Relaxed surfaces of Zr6Co2NC5 (Pmmm)

Miller indices refer to the conventional cell with roughly a = 3.3 Å, b = 6.5 Å, c = 8.3 Å. A slab's termination, or an adsorbate's site, needn't be the most stable one. Unless it was free, the lattice is the bulk crystal's, which may come from another functional.

A (120) slab (50 C, 20 Co, 10 N and 60 Zr atoms), relaxed in PBEsol:
140
Lattice="8.2279 0 0 0 18.5323 0 0 0 24.5574" pbc="T T F"
C 2.287 1.144 7.626
C 5.941 1.144 7.626
C 0 3.469 7.646
C 2.279 5.775 7.625
C 5.949 5.775 7.625
C 2.287 10.41 7.626
C 5.941 10.41 7.626
C 0 12.735 7.646
C 2.279 15.041 7.625
C 5.949 15.041 7.625
Zr 0 1.143 7.728
Zr 2.241 3.461 7.737
Zr 5.987 3.461 7.737
N 0 8.09 7.658
Zr 2.214 8.094 7.72
Zr 6.013 8.094 7.72
Zr 0 10.409 7.728
Zr 2.241 12.727 7.737
Zr 5.987 12.727 7.737
N 0 17.356 7.658
Zr 2.214 17.36 7.72
Zr 6.013 17.36 7.72
Zr 0 5.78 7.756
Zr 0 15.046 7.756
Co 4.114 1.019 7.861
Co 4.114 5.861 7.917
Co 4.114 10.285 7.861
Co 4.114 15.127 7.917
Co 4.114 8.03 9.751
Co 4.114 17.296 9.751
C 2.245 3.464 9.944
C 5.983 3.464 9.944
N 0 5.783 9.937
C 2.248 8.099 9.933
C 5.98 8.099 9.933
C 2.245 12.73 9.944
C 5.983 12.73 9.944
N 0 15.05 9.937
C 2.248 17.365 9.933
C 5.98 17.365 9.933
C 0 1.146 9.954
Zr 2.3 1.147 9.986
Zr 5.928 1.147 9.986
Zr 0 3.453 10.003
Co 4.114 3.593 9.997
Zr 2.287 5.785 9.986
Zr 5.941 5.785 9.986
Zr 0 8.105 10.004
C 0 10.412 9.954
Zr 2.3 10.413 9.986
Zr 5.928 10.413 9.986
Zr 0 12.719 10.003
Co 4.114 12.859 9.997
Zr 2.287 15.051 9.986
Zr 5.941 15.051 9.986
Zr 0 17.371 10.004
Co 4.114 5.653 12.132
Co 4.114 14.919 12.132
Zr 0 1.143 12.277
C 2.266 1.141 12.275
C 5.961 1.141 12.275
N 0 3.464 12.279
Zr 2.288 3.464 12.279
Zr 5.939 3.464 12.279
Zr 0 5.785 12.281
C 2.266 5.787 12.282
C 5.961 5.787 12.282
C 0 8.097 12.279
Zr 2.314 8.097 12.279
Zr 5.913 8.097 12.279
Zr 0 10.409 12.277
C 2.266 10.407 12.275
C 5.961 10.407 12.275
N 0 12.73 12.279
Zr 2.288 12.73 12.279
Zr 5.939 12.73 12.279
Zr 0 15.051 12.281
C 2.266 15.053 12.282
C 5.961 15.053 12.282
C 0 17.363 12.279
Zr 2.314 17.363 12.279
Zr 5.913 17.363 12.279
Co 4.114 1.274 12.425
Co 4.114 10.541 12.425
N 0 1.144 14.62
Zr 2.287 1.143 14.572
Zr 5.941 1.143 14.572
Co 4.114 3.335 14.561
Zr 0 3.475 14.554
C 2.245 3.464 14.614
C 5.983 3.464 14.614
C 0 5.781 14.604
Zr 2.3 5.781 14.572
Zr 5.928 5.781 14.572
Zr 0 8.089 14.554
C 2.248 8.095 14.624
C 5.98 8.095 14.624
N 0 10.41 14.62
Zr 2.287 10.409 14.572
Zr 5.941 10.409 14.572
Co 4.114 12.601 14.561
Zr 0 12.741 14.554
C 2.245 12.73 14.614
C 5.983 12.73 14.614
C 0 15.048 14.604
Zr 2.3 15.047 14.572
Zr 5.928 15.047 14.572
Zr 0 17.355 14.554
C 2.248 17.361 14.624
C 5.98 17.361 14.624
Co 4.114 8.164 14.807
Co 4.114 17.43 14.807
Co 4.114 1.067 16.64
Co 4.114 10.333 16.64
Co 4.114 5.909 16.696
Co 4.114 15.175 16.696
Zr 0 1.148 16.801
Zr 2.241 3.467 16.82
Zr 5.987 3.467 16.82
Zr 0 5.785 16.83
Zr 2.214 8.1 16.838
Zr 6.013 8.1 16.838
Zr 0 10.414 16.801
Zr 2.241 12.733 16.82
Zr 5.987 12.733 16.82
Zr 0 15.051 16.83
Zr 2.214 17.366 16.838
Zr 6.013 17.366 16.838
C 2.279 1.153 16.932
C 5.949 1.153 16.932
C 0 3.459 16.911
C 2.287 5.784 16.931
C 5.941 5.784 16.931
N 0 8.104 16.9
C 2.279 10.419 16.932
C 5.949 10.419 16.932
C 0 12.725 16.911
C 2.287 15.05 16.931
C 5.941 15.05 16.931
N 0 17.37 16.9

A (001) slab (20 C, 8 Co, 4 N and 24 Zr atoms), relaxed in PBEsol with the first 20 atoms held:
56
Lattice="3.2792 0 0 0 13.0919 0 0 0 29.1971" pbc="T T F"
Co 0 1.431 11.614
Co 0 5.115 11.614
Co 0 7.977 11.614
Co 0 11.661 11.614
Zr 1.64 3.273 13.429
Zr 1.64 9.819 13.429
Zr 1.64 0 13.469
C 0 1.644 13.461
C 0 4.902 13.461
Zr 1.64 6.546 13.469
C 0 8.19 13.461
C 0 11.448 13.461
N 1.64 0 15.728
Zr 0 1.646 15.728
C 1.64 3.273 15.728
Zr 0 4.9 15.728
N 1.64 6.546 15.728
Zr 0 8.192 15.728
C 1.64 9.819 15.728
Zr 0 11.446 15.728
N 1.64 0 7.527
C 1.64 3.273 7.514
N 1.64 6.546 7.527
C 1.64 9.819 7.514
Zr 0 1.638 7.593
Zr 0 4.908 7.593
Zr 0 8.184 7.593
Zr 0 11.454 7.593
C 0 1.642 9.734
C 0 4.904 9.734
C 0 8.188 9.734
C 0 11.449 9.734
Zr 1.64 0 9.824
Zr 1.64 6.546 9.824
Zr 1.64 3.273 9.855
Zr 1.64 9.819 9.855
Zr 1.64 0 17.975
C 0 1.646 18.005
Zr 1.64 3.273 18.031
C 0 4.9 18.005
Zr 1.64 6.546 17.975
C 0 8.192 18.005
Zr 1.64 9.819 18.031
C 0 11.446 18.005
Co 0 1.329 19.833
Co 0 5.217 19.833
Co 0 7.875 19.833
Co 0 11.763 19.833
Zr 1.64 0 21.492
Zr 1.64 3.273 21.473
Zr 1.64 6.546 21.492
Zr 1.64 9.819 21.473
C 0 1.699 21.684
C 0 4.847 21.684
C 0 8.245 21.684
C 0 11.393 21.684
